Relaxed structures from a DFT study of these cases:
- interstitial H in Ni2Al3 (P-3m1)
- a neutral Al vacancy in Ni2Al3 (P-3m1); the lowest of the inequivalent Al sites
- H trapped at a vacancy of Al in Ni2Al3 (P-3m1); the lowest of the inequivalent Al sites
- a neutral Ni vacancy in Ni2Al3 (P-3m1)
- H trapped at a vacancy of Ni in Ni2Al3 (P-3m1)
- H migration by the interstitial mechanism in Ni2Al3 (P-3m1)

They can include metastable forms, forms that only their symmetry keeps from distorting, and reference structures, such as a clean host or a free molecule. Many lattices were held, and may come from another functional. Learned potentials proposed many of the starting structures, and made any amorphous part.

A supercell (54 Al, 1 H and 36 Ni atoms), relaxed in r2SCAN:
91
Lattice="-6.0015 3.465 -9.7319 -6.0015 -3.465 9.7319 0 6.93 9.7319" pbc="T T T"
Al -6.004 3.453 -4.863
Ni -8.001 2.308 -4.152
Ni -5.975 5.76 -4.169
Ni -4.001 2.304 -4.146
Al -9.999 1.154 -3.156
Al -7.995 4.617 -3.157
Al -5.993 8.083 -3.157
Al -1.996 1.141 -3.146
Al -6.004 1.155 -3.148
Al -3.994 4.618 -3.145
Al -8 2.31 -1.712
Al -4.001 2.309 -1.708
Al -5.995 5.773 -1.716
Ni -10.002 1.155 -0.73
Ni -6.004 1.156 -0.711
Ni -2.001 1.155 -0.713
Ni -7.997 4.622 -0.721
Ni -4 4.621 -0.711
Ni -5.999 8.082 -0.721
Al -8.005 0.002 0.005
Al -4.001 0.001 -0.002
Al -6.001 3.465 0.004
Al -2.001 3.467 0
Al -3.999 6.932 0.004
Ni -8.007 2.316 0.721
Ni -4 2.31 0.717
Ni -6 5.775 0.712
Al -10.044 1.176 1.657
Al -5.995 1.152 1.714
Al -2.003 1.151 1.711
Al -8.004 4.64 1.704
Al -3.998 4.619 1.714
Al -6.021 8.079 1.704
H -9.008 0.573 3.146
Al -3.998 2.312 3.157
Al -7.938 2.367 3.153
Al -5.995 5.773 3.155
Al -4.016 9.153 3.152
Ni -9.984 1.147 4.144
Ni -6.002 1.159 4.159
Ni -1.998 1.154 4.151
Ni -7.994 4.627 4.153
Ni -3.995 4.618 4.153
Ni -6.003 8.077 4.153
Al -3.998 0.002 4.864
Al -9.992 3.474 4.867
Al -5.99 3.47 4.886
Al -1.992 3.462 4.869
Al -8.003 6.931 4.868
Al -4 6.919 4.888
Al -7.979 -0.012 4.953
Ni -5.989 -1.16 5.588
Ni -7.995 2.313 5.584
Ni -3.992 2.311 5.584
Ni -9.999 5.776 5.579
Ni -6.003 5.777 5.586
Ni -1.996 5.769 5.583
Al -5.985 1.16 6.586
Al -8.001 4.622 6.583
Al -3.998 4.619 6.582
Al -6.002 -1.153 8.02
Al -8 2.312 8.023
Al -3.993 2.314 8.021
Al -10 5.773 8.02
Al -6.003 5.777 8.023
Al -2 5.769 8.02
Ni -6 1.157 9.02
Ni -8.003 4.622 9.021
Ni -4.002 4.622 9.019
Al -3.998 0.008 9.719
Al -6.001 3.467 9.731
Al -2 3.467 9.724
Al -0.007 6.926 9.716
Ni -6.002 -1.154 10.446
Ni -8 2.311 10.449
Ni -3.999 2.314 10.446
Ni -2.002 5.774 10.446
Ni -10.011 5.779 10.452
Ni -6.002 5.777 10.451
Al -5.998 1.162 11.443
Al -7.994 4.62 11.444
Al -4.003 4.622 11.445
Al -6.019 -1.143 12.88
Al -8.003 2.308 12.888
Al -4 2.314 12.886
Al -6.006 5.779 12.893
Al -2.003 5.776 12.886
Ni -5.999 1.156 13.883
Ni -8.005 4.619 13.889
Ni -4.002 4.622 13.883
Al -6 3.463 14.595

A supercell (53 Al, 1 H and 36 Ni atoms), relaxed in r2SCAN:
90
Lattice="-6.0015 3.465 -9.7319 -6.0015 -3.465 9.7319 0 6.93 9.7319" pbc="T T T"
Al -5.993 3.46 -9.698
Al -6.012 3.47 -4.894
Ni -8.002 2.309 -4.151
Ni -4.06 2.344 -4.18
Ni -6.001 5.774 -4.151
Al -10.017 1.167 -3.151
Al -5.99 1.167 -3.151
Al -8.003 4.62 -3.153
Al -4.005 4.6 -3.151
Al -6.019 8.088 -3.15
H -2.008 1.393 -2.126
Al -3.911 2.257 -1.756
Al -8.004 2.302 -1.714
Al -5.995 5.777 -1.714
Ni -10.016 1.151 -0.717
Ni -5.99 1.152 -0.717
Ni -8.003 4.62 -0.717
Ni -3.991 4.607 -0.716
Ni -6.003 8.094 -0.716
Ni -2 1.156 -0.64
Al -8.003 0.002 -0.005
Al -4.011 -0.005 0.035
Al -5.997 3.461 -0.02
Al -4.003 6.927 -0.005
Al -2.001 3.478 0.064
Ni -8.002 2.31 0.709
Ni -4.006 2.311 0.707
Ni -6.004 5.773 0.71
Al -9.997 1.156 1.712
Al -6.008 1.157 1.712
Al -2.001 1.156 1.747
Al -8.002 4.619 1.71
Al -4.01 4.626 1.714
Al -6.002 8.079 1.711
Al -8.003 2.304 3.158
Al -4.015 2.317 3.153
Al -5.998 5.779 3.159
Ni -9.994 1.157 4.149
Ni -6.012 1.158 4.148
Ni -4.01 4.627 4.15
Ni -6 8.074 4.149
Ni -2.002 1.155 4.154
Ni -8.002 4.619 4.152
Al -3.993 0.005 4.839
Al -2.001 3.455 4.841
Al -10.002 3.465 4.871
Al -6.004 3.465 4.87
Al -8.003 6.928 4.872
Al -8.002 -0.045 4.958
Al -3.96 6.952 4.969
Ni -5.942 -1.121 5.551
Ni -8.002 2.304 5.582
Ni -4.003 2.309 5.581
Ni -2.001 5.707 5.555
Ni -10.007 5.776 5.581
Ni -5.997 5.776 5.581
Al -5.998 1.135 6.581
Al -8.002 4.618 6.578
Al -3.985 4.624 6.581
Al -6.093 -1.208 7.975
Al -8.002 2.304 8.021
Al -4.008 2.312 8.019
Al -10.004 5.775 8.018
Al -6.001 5.775 8.019
Al -2 5.875 7.974
Ni -6.012 1.141 9.016
Ni -8.003 4.618 9.019
Ni -4 4.628 9.016
Al -4.006 -0.004 9.714
Al -6 3.461 9.727
Al -2 3.474 9.711
Ni -5.998 -1.154 10.439
Ni -3.999 2.308 10.442
Ni -2 5.778 10.434
Ni -8.002 2.32 10.454
Ni -9.997 5.77 10.451
Ni -6.008 5.77 10.451
Al -5.993 1.161 11.446
Al -4.001 4.614 11.443
Al -8.003 4.62 11.454
Al -5.988 -1.148 12.885
Al -8.003 2.323 12.892
Al -4.005 2.313 12.891
Al -9.992 5.766 12.89
Al -6.013 5.768 12.889
Al -2.001 5.759 12.884
Ni -5.994 1.162 13.882
Ni -8.002 4.619 13.905
Ni -4.003 4.609 13.88
Al -6.042 3.487 14.7

A supercell (53 Al, 1 H and 36 Ni atoms), relaxed in r2SCAN:
90
Lattice="-6.0015 3.465 -9.7319 -6.0015 -3.465 9.7319 0 6.93 9.7319" pbc="T T T"
Al -6.002 3.463 -4.853
Ni -3.999 2.309 -4.15
Ni -8.005 2.308 -4.145
Ni -5.999 5.774 -4.15
Al -1.998 1.147 -3.156
Al -10.009 1.152 -3.152
Al -6.003 8.088 -3.155
Al -6.001 1.155 -3.147
Al -8.001 4.619 -3.148
Al -4.001 4.618 -3.148
Al -8.015 2.3 -1.702
Al -3.986 2.301 -1.703
Al -5.999 5.789 -1.704
Ni -10.05 1.136 -0.697
Ni -1.993 1.144 -0.72
Ni -6 1.152 -0.712
Ni -7.997 4.624 -0.714
Ni -3.995 4.618 -0.712
Ni -6.002 8.098 -0.717
Al -1.988 3.446 0.008
Al -6.001 3.463 -0.009
Al -7.994 6.941 -0.001
Al -4.008 6.941 0.002
H -11.345 0.777 0.257
Ni -8.001 2.31 0.722
Ni -4.007 2.314 0.724
Ni -6 5.764 0.721
Al -1.982 1.129 1.7
Al -9.987 1.154 1.728
Al -5.998 1.154 1.712
Al -7.999 4.622 1.712
Al -4 4.619 1.714
Al -6.006 8.117 1.699
Al -7.992 2.316 3.159
Al -3.991 2.304 3.153
Al -6.001 5.787 3.152
Ni -10.004 1.154 4.157
Ni -5.997 1.156 4.153
Ni -1.996 1.152 4.154
Ni -7.998 4.622 4.152
Ni -4.001 4.62 4.153
Ni -6.002 8.085 4.158
Al -8 0 4.866
Al -3.999 0.001 4.868
Al -10 3.466 4.867
Al -5.998 3.467 4.87
Al -1.999 3.464 4.863
Al -8.001 6.93 4.872
Al -4 6.929 4.864
Ni -6.001 -1.159 5.575
Ni -8.001 2.31 5.58
Ni -3.999 2.313 5.582
Ni -10.005 5.777 5.578
Ni -5.998 5.773 5.581
Ni -1.997 5.774 5.575
Al -5.998 1.154 6.577
Al -8.008 4.623 6.579
Al -3.986 4.628 6.582
Al -6.016 -1.165 8.014
Al -8.001 2.307 8.021
Al -3.997 2.311 8.02
Al -10.029 5.778 8.028
Al -6.001 5.775 8.02
Al -1.96 5.795 8.037
Ni -5.999 1.152 9.014
Ni -7.994 4.615 9.01
Ni -4.009 4.614 9.011
Al -3.997 0.005 9.725
Al -6.001 3.462 9.744
Al -8.016 6.929 9.731
Al -3.988 6.926 9.731
Ni -5.983 -1.217 10.429
Ni -8.004 2.307 10.445
Ni -3.996 2.313 10.446
Ni -10.028 5.785 10.446
Ni -6.004 5.777 10.446
Ni -1.983 5.781 10.449
Al -5.997 1.137 11.435
Al -8.015 4.627 11.435
Al -3.987 4.629 11.436
Al -6.003 -1.16 12.886
Al -8 2.308 12.879
Al -3.998 2.31 12.881
Al -10.009 5.773 12.886
Al -6 5.775 12.88
Al -1.995 5.774 12.888
Ni -5.999 1.151 13.878
Ni -8.003 4.621 13.879
Ni -4 4.62 13.882
Al -6.002 3.463 14.584

A supercell (53 Al, 1 H and 36 Ni atoms), relaxed in r2SCAN:
90
Lattice="-6.0015 3.465 -9.7319 -6.0015 -3.465 9.7319 0 6.93 9.7319" pbc="T T T"
Al -6.016 3.473 -9.619
Al -6.004 3.466 -4.884
Ni -8.002 2.312 -4.153
Ni -4.032 2.328 -4.167
Ni -6.003 5.774 -4.153
Al -9.997 1.173 -3.15
Al -8.002 4.62 -3.159
Al -4.019 4.615 -3.15
Al -6.015 8.071 -3.151
Al -6.006 1.173 -3.15
Ni -1.999 1.155 -3.107
Al -3.873 2.236 -1.756
Al -8.002 2.304 -1.709
Al -5.997 5.778 -1.709
H -2.027 1.118 -1.597
Ni -10.049 1.151 -0.719
Ni -5.955 1.151 -0.719
Ni -8.002 4.619 -0.716
Ni -3.974 4.582 -0.719
Ni -6.021 8.127 -0.719
Al -8.002 0.009 -0.024
Al -6.002 3.465 -0.029
Al -4.009 6.925 -0.024
Al -3.986 0.008 0.115
Al -2 3.448 0.112
Ni -8.002 2.307 0.709
Ni -4.022 2.322 0.704
Ni -5.999 5.776 0.709
Al -2.001 1.155 1.639
Al -9.985 1.158 1.715
Al -6.019 1.158 1.715
Al -8.001 4.619 1.712
Al -4.013 4.633 1.715
Al -5.995 8.068 1.715
Al -3.995 2.306 3.146
Al -8.002 2.302 3.165
Al -5.994 5.779 3.165
Ni -2.001 1.155 4.142
Ni -9.991 1.152 4.154
Ni -6.013 1.152 4.154
Ni -8.001 4.619 4.154
Ni -4.004 4.631 4.154
Ni -5.993 8.076 4.155
Al -3.999 0.001 4.848
Al -2.001 3.462 4.847
Al -10.002 3.464 4.869
Al -6.001 3.465 4.869
Al -8.001 6.93 4.869
Al -8.002 -0.048 4.995
Al -3.96 6.953 4.994
Ni -5.97 -1.137 5.566
Ni -8.001 2.301 5.584
Ni -3.999 2.309 5.579
Ni -2 5.738 5.565
Ni -10.009 5.779 5.584
Ni -5.994 5.779 5.584
Al -5.983 1.15 6.582
Al -8.001 4.62 6.581
Al -3.987 4.606 6.582
Al -6.128 -1.228 7.976
Al -8.001 2.295 8.02
Al -4.005 2.313 8.023
Al -10.015 5.782 8.02
Al -5.987 5.782 8.02
Al -2 5.92 7.976
Ni -6.027 1.117 9.013
Ni -8.002 4.62 9.02
Ni -3.98 4.662 9.013
Al -3.999 0 9.703
Al -5.993 3.46 9.709
Al -2 3.463 9.704
Ni -5.981 -1.144 10.435
Ni -8.002 2.323 10.448
Ni -4.002 2.311 10.441
Ni -2 5.749 10.437
Ni -9.99 5.768 10.449
Ni -6.013 5.768 10.449
Al -5.989 1.168 11.447
Al -4.006 4.602 11.447
Al -8.002 4.62 11.45
Al -6.008 -1.159 12.878
Al -8.002 2.324 12.888
Al -4.007 2.313 12.897
Al -9.99 5.768 12.889
Al -6.013 5.768 12.889
Al -2 5.782 12.878
Ni -5.998 1.166 13.886
Ni -8.002 4.62 13.898
Ni -4.009 4.611 13.886
Al -6.042 3.488 14.725

A supercell (54 Al, 1 H and 35 Ni atoms), relaxed in r2SCAN:
90
Lattice="-6.0015 3.465 -9.7319 -6.0015 -3.465 9.7319 0 6.93 9.7319" pbc="T T T"
Al -5.976 3.454 -4.954
Ni -7.963 2.316 -4.155
Ni -5.992 5.751 -4.156
H -4.463 2.173 -3.266
Al -10 1.159 -3.159
Al -8.004 4.619 -3.16
Al -6.001 8.086 -3.161
Al -6.038 1.138 -3.147
Al -8.01 2.316 -1.708
Al -6.026 5.782 -1.709
Al -4.011 2.308 -1.622
Ni -2.024 1.167 -0.754
Ni -10.002 1.157 -0.714
Ni -6.01 1.151 -0.706
Ni -8.006 4.62 -0.716
Ni -4.003 4.602 -0.746
Ni -6.005 8.085 -0.718
Al -8.009 -0.002 0.007
Al -6.012 3.465 0.009
Al -4.004 6.929 -0.01
Ni -8.007 2.307 0.718
Ni -4.006 2.31 0.744
Ni -6 5.774 0.708
Al -10.007 1.139 1.719
Al -6.01 1.152 1.72
Al -2.001 1.156 1.703
Al -8.005 4.619 1.708
Al -4.005 4.623 1.706
Al -5.99 8.094 1.711
Al -6.01 5.764 3.143
Al -7.999 2.319 3.15
Al -4 2.31 3.161
Ni -2.006 1.16 4.146
Ni -7.994 4.621 4.149
Ni -4 4.613 4.147
Ni -6.033 8.067 4.14
Ni -10.004 1.175 4.16
Ni -5.999 1.158 4.154
Al -8.03 -0.015 4.799
Al -10.001 3.486 4.844
Al -4.001 6.955 4.769
Al -3.996 -0.002 4.877
Al -6.003 3.473 4.875
Al -1.996 3.467 4.877
Al -8.015 6.923 4.856
Ni -6.02 -1.149 5.578
Ni -8.008 2.29 5.58
Ni -4.001 2.312 5.581
Ni -10.001 5.777 5.577
Ni -5.976 5.81 5.58
Ni -2.017 5.793 5.575
Al -5.999 1.158 6.573
Al -10.001 1.272 6.579
Al -7.998 4.623 6.574
Al -4.004 4.621 6.572
Al -5.979 -1.136 8.023
Al -7.977 2.322 8.024
Al -4.002 2.311 8.017
Al -10.003 5.777 8.019
Al -6.001 5.768 8.025
Al -2.01 5.751 8.021
Ni -6.002 1.156 9.015
Ni -8.002 4.622 9.017
Ni -4.004 4.619 9.015
Al -7.997 0.006 9.748
Al -4.002 0 9.736
Al -6.003 3.466 9.738
Al -2.002 3.466 9.737
Al -4.009 6.924 9.742
Al -0.006 6.932 9.72
Ni -6.007 -1.159 10.438
Ni -8.01 2.31 10.44
Ni -4 2.311 10.447
Ni -2.003 5.781 10.438
Ni -10.009 5.774 10.453
Ni -6.008 5.775 10.45
Al -5.997 1.158 11.438
Al -4.005 4.62 11.44
Al -8.021 4.627 11.452
Al -6.012 -1.144 12.875
Al -7.997 2.297 12.876
Al -3.999 2.312 12.881
Al -5.994 5.775 12.882
Al -2.015 5.78 12.874
Al -10.006 5.776 12.956
Ni -6.004 1.154 13.877
Ni -7.99 4.613 13.894
Ni -3.996 4.627 13.88
Al -5.983 3.457 14.573
Al -7.893 4.561 16.308

A supercell (54 Al, 1 H and 35 Ni atoms), relaxed in r2SCAN:
90
Lattice="-6.0015 3.465 -9.7319 -6.0015 -3.465 9.7319 0 6.93 9.7319" pbc="T T T"
Al -5.972 3.449 -4.948
Ni -7.968 2.317 -4.154
Ni -5.991 5.746 -4.154
H -4.551 2.408 -3.251
Al -10.001 1.158 -3.158
Al -8.001 4.618 -3.158
Al -6 8.084 -3.159
Al -6.038 1.159 -3.149
Al -8.011 2.317 -1.706
Al -6.023 5.781 -1.706
Al -4.009 2.315 -1.621
Ni -2.026 1.169 -0.756
Ni -10.003 1.158 -0.713
Ni -6.006 1.152 -0.709
Ni -8.006 4.621 -0.713
Ni -4.001 4.61 -0.735
Ni -6.004 8.085 -0.714
Al -8.008 0 0.006
Al -4.008 -0.005 0.015
Al -0.006 0.004 -0.013
Al -10.004 3.465 0.007
Al -6.01 3.467 0.012
Al -1.996 3.473 0.02
Al -8.003 6.932 0.008
Al -4.004 6.931 -0.005
Ni -8.006 2.309 0.719
Ni -4.006 2.312 0.745
Ni -6 5.776 0.713
Al -10.008 1.139 1.719
Al -6.009 1.154 1.72
Al -2.001 1.155 1.704
Al -8.003 4.619 1.71
Al -4.004 4.626 1.711
Al -5.989 8.097 1.715
Al -6.008 5.765 3.148
Al -7.998 2.319 3.152
Al -4.001 2.311 3.164
Ni -2.004 1.159 4.148
Ni -6.029 8.067 4.142
Ni -10.003 1.18 4.156
Ni -6 1.158 4.157
Ni -7.995 4.621 4.153
Ni -3.999 4.616 4.152
Al -8.031 -0.017 4.802
Al -3.998 6.957 4.778
Al -3.997 -0.001 4.878
Al -10.001 3.485 4.851
Al -6.004 3.472 4.88
Al -1.996 3.464 4.879
Al -8.014 6.924 4.861
Ni -6.019 -1.148 5.579
Ni -8.011 2.284 5.583
Ni -4.002 2.312 5.583
Ni -10 5.776 5.58
Ni -5.975 5.814 5.584
Ni -2.014 5.79 5.577
Al -10.01 1.246 6.58
Al -6 1.159 6.575
Al -7.997 4.621 6.577
Al -4.004 4.622 6.574
Al -5.98 -1.134 8.024
Al -7.984 2.319 8.026
Al -4.002 2.312 8.019
Al -2.007 5.747 8.023
Al -10.002 5.777 8.021
Al -6 5.773 8.025
Ni -6.003 1.157 9.018
Ni -8.002 4.623 9.021
Ni -4.004 4.622 9.018
Al -6.003 3.467 9.738
Ni -6.008 -1.158 10.44
Ni -8.009 2.313 10.445
Ni -4 2.311 10.449
Ni -6.008 5.777 10.45
Ni -2.003 5.782 10.439
Ni -10.008 5.777 10.453
Al -5.998 1.16 11.44
Al -4.005 4.62 11.441
Al -8.022 4.63 11.455
Al -6.012 -1.144 12.877
Al -7.997 2.299 12.88
Al -3.998 2.312 12.884
Al -5.994 5.778 12.884
Al -2.013 5.779 12.877
Al -10.008 5.778 12.961
Ni -6.003 1.151 13.88
Ni -7.991 4.614 13.898
Ni -3.996 4.627 13.882
Al -5.983 3.456 14.574
Al -7.889 4.558 16.309
